Relaxed surfaces of CdMg2Zn2Te5 (C2)

Miller indices refer to the conventional cell with roughly a = 14.1 Å, b = 6.3 Å, c = 10.0 Å, beta = 135.0°. A slab's termination, or an adsorbate's site, needn't be the most stable one. Unless it was free, the lattice is the bulk crystal's, which may come from another functional.

A (30-1) slab (5 Cd, 10 Mg, 25 Te and 10 Zn atoms), relaxed in r2SCAN+rVV10:
50
Lattice="6.3209 0 0 0 22.3291 0 0 0 23.4639" pbc="T T F"
Te 1.573 2.324 7.023
Te 1.499 15.725 7
Te 1.549 6.581 7.079
Te 1.762 11.169 7.131
Te 1.685 19.969 7.187
Mg 0.35 8.928 7.784
Mg 0.339 13.392 7.789
Zn 0.354 17.867 7.848
Cd 0.357 22.307 7.823
Zn 0.369 4.436 7.853
Mg 3.015 2.252 9.392
Mg 3.027 6.629 9.414
Zn 2.989 11.174 9.448
Cd 2.99 15.614 9.38
Zn 3.024 20.023 9.44
Te 4.512 8.983 9.468
Te 4.65 17.914 9.453
Te 4.5 22.228 9.535
Te 4.748 4.439 9.559
Te 4.609 13.289 9.594
Te 1.41 2.257 11.706
Cd 6.191 8.882 11.732
Te 1.506 11.207 11.672
Zn 6.213 13.327 11.7
Mg 6.211 17.844 11.74
Te 1.624 20.046 11.732
Mg 6.211 22.249 11.723
Zn 6.213 4.436 11.764
Te 1.506 6.557 11.792
Te 1.41 15.506 11.758
Te 4.609 4.475 13.87
Te 4.748 13.325 13.905
Te 4.5 17.865 13.929
Zn 2.989 6.589 14.016
Te 4.512 8.78 13.996
Zn 3.024 20.07 14.024
Te 4.65 22.178 14.011
Cd 2.99 2.149 14.084
Mg 3.027 11.134 14.05
Mg 3.015 15.512 14.072
Zn 0.369 13.328 15.611
Cd 0.357 17.785 15.641
Zn 0.354 22.225 15.616
Mg 0.339 4.372 15.675
Mg 0.35 8.835 15.68
Te 1.762 6.594 16.333
Te 1.685 20.123 16.277
Te 1.549 11.182 16.385
Te 1.573 15.44 16.441
Te 1.499 2.038 16.464

A (42-3) slab (5 Cd, 10 Mg, 25 Te and 10 Zn atoms), relaxed in r2SCAN+rVV10 with the first 10 atoms held:
50
Lattice="7.7555 0 0 -2.6926 18.1952 0 0 0 23.4732" pbc="T T F"
Te 3.871 8.115 11.641
Zn 3.917 0.021 11.715
Te 6.368 1.015 11.744
Te 1.154 4.54 11.677
Mg 1.216 7.315 11.747
Cd 3.818 10.933 11.728
Te -1.244 11.782 11.747
Mg -1.327 14.563 11.723
Zn 6.418 3.659 11.753
Te 1.266 15.567 11.832
Te 6.379 0.781 7.005
Te 1.378 4.379 6.997
Te 4.087 8.019 7.115
Te 1.199 15.47 7.099
Te -1.146 11.837 7.21
Mg 6.724 3.38 7.774
Cd 1.61 7.005 7.804
Mg 4.229 10.645 7.817
Zn -0.968 14.324 7.861
Zn 1.503 17.91 7.856
Cd 7.678 0.046 9.383
Mg 2.554 3.663 9.395
Zn 5.125 7.313 9.411
Mg 2.416 14.597 9.436
Te -0.154 8.289 9.524
Zn -0.122 10.948 9.455
Te 2.392 11.816 9.46
Te 5.079 15.41 9.459
Te 2.64 0.875 9.562
Te 5.157 4.65 9.626
Te 2.61 0.886 13.859
Te 5.226 4.548 13.931
Te 4.965 15.493 13.91
Mg 7.716 0.089 14.046
Cd 2.514 3.707 14.041
Mg 5.117 7.325 14.045
Te -0.024 8.312 14.013
Zn -0.078 10.984 14.035
Te 2.399 11.967 13.953
Zn 2.448 14.635 14.063
Zn 6.857 3.459 15.612
Zn 1.576 7.06 15.614
Cd -0.975 14.313 15.643
Mg 4.096 10.688 15.678
Mg 1.633 18.016 15.693
Te -1.189 11.652 16.313
Te 6.658 1.029 16.424
Te 1.267 4.62 16.389
Te 3.812 8.069 16.368
Te 1.461 15.38 16.373

A (221) slab (5 Cd, 10 Mg, 25 Te and 10 Zn atoms), relaxed in r2SCAN+rVV10 with the first 10 atoms held:
50
Lattice="7.6947 0 0 -2.4128 18.2361 0 0 0 23.5672" pbc="T T F"
Te 1.257 4.483 11.72
Te 1.44 15.506 11.666
Mg 3.848 0.04 11.831
Zn 6.451 3.623 11.781
Cd 1.345 7.306 11.792
Te 3.97 8.335 11.781
Zn 3.925 10.978 11.817
Mg -1.168 14.559 11.769
Te 6.465 0.981 11.901
Te -1.243 11.78 11.897
Te 6.545 0.826 6.982
Te 3.93 8.058 7.069
Te -1.033 11.874 7.103
Te 1.527 4.533 7.245
Te 1.461 15.293 7.233
Mg 6.802 3.392 7.836
Mg 1.784 17.953 7.784
Zn 1.736 7.017 7.893
Cd 4.288 10.682 7.858
Zn -0.824 14.302 7.907
Mg 5.128 7.274 9.444
Te 0.057 8.214 9.444
Cd 7.632 0.046 9.453
Zn 2.546 3.694 9.507
Mg 0.051 11.002 9.502
Zn 2.652 14.586 9.457
Te 5.176 15.438 9.498
Te 2.59 1.035 9.565
Te 5.09 4.493 9.669
Te 2.663 11.945 9.713
Te 5.152 4.593 13.863
Te 2.577 11.821 13.953
Te 5.283 15.634 13.994
Zn 7.649 0.049 14.127
Te 2.497 0.879 14.123
Mg 2.54 3.677 14.105
Mg 5.145 7.354 14.147
Te 0.071 8.308 14.104
Zn 0.052 10.979 14.119
Cd 2.628 14.654 14.109
Cd 6.823 3.396 15.712
Zn 1.698 7.093 15.705
Zn 1.787 17.973 15.705
Mg 4.272 10.673 15.773
Mg -0.782 14.398 15.803
Te 6.484 0.737 16.375
Te -0.994 11.75 16.4
Te 1.467 4.643 16.469
Te 3.927 8.077 16.518
Te 1.566 15.555 16.552

A (10-2) slab (5 Cd, 10 Mg, 25 Te and 10 Zn atoms), relaxed in r2SCAN+rVV10:
50
Lattice="6.3209 0 0 0 22.2533 0 0 0 23.4888" pbc="T T F"
Te 1.592 8.777 7.02
Te 1.475 13.342 7.009
Te 1.693 4.457 7.096
Te 1.402 17.898 7.114
Te 1.511 0.179 7.179
Mg 2.825 11.099 7.741
Zn 2.803 6.658 7.827
Cd 2.798 15.623 7.815
Mg 2.816 20.121 7.816
Zn 2.818 2.281 7.889
Zn 0.137 0.04 9.407
Mg 0.128 4.46 9.381
Mg 0.174 13.418 9.448
Zn 0.164 17.874 9.423
Te 4.866 2.175 9.454
Te 4.79 6.686 9.471
Cd 0.192 8.941 9.452
Te 4.98 20.079 9.501
Te 4.809 11.202 9.611
Te 4.915 15.722 9.604
Te 1.708 17.788 11.62
Te 1.544 0.025 11.681
Cd 3.225 2.3 11.744
Te 1.824 13.427 11.744
Zn 3.303 15.652 11.701
Mg 3.285 20.097 11.704
Te 1.544 4.576 11.808
Mg 3.285 6.757 11.785
Zn 3.303 11.202 11.788
Te 1.708 9.066 11.869
Te 4.915 11.132 13.885
Te 4.809 15.652 13.878
Te 4.866 2.426 14.035
Te 4.98 6.775 13.988
Mg 0.174 13.436 14.04
Cd 0.192 17.913 14.037
Te 4.79 20.168 14.018
Mg 0.128 0.141 14.108
Zn 0.137 4.561 14.082
Zn 0.164 8.98 14.066
Zn 2.818 2.32 15.6
Mg 2.816 6.733 15.673
Cd 2.798 11.231 15.674
Mg 2.825 15.755 15.748
Zn 2.803 20.196 15.662
Te 1.511 4.421 16.31
Te 1.693 0.144 16.393
Te 1.402 8.956 16.375
Te 1.475 13.512 16.48
Te 1.592 18.077 16.469
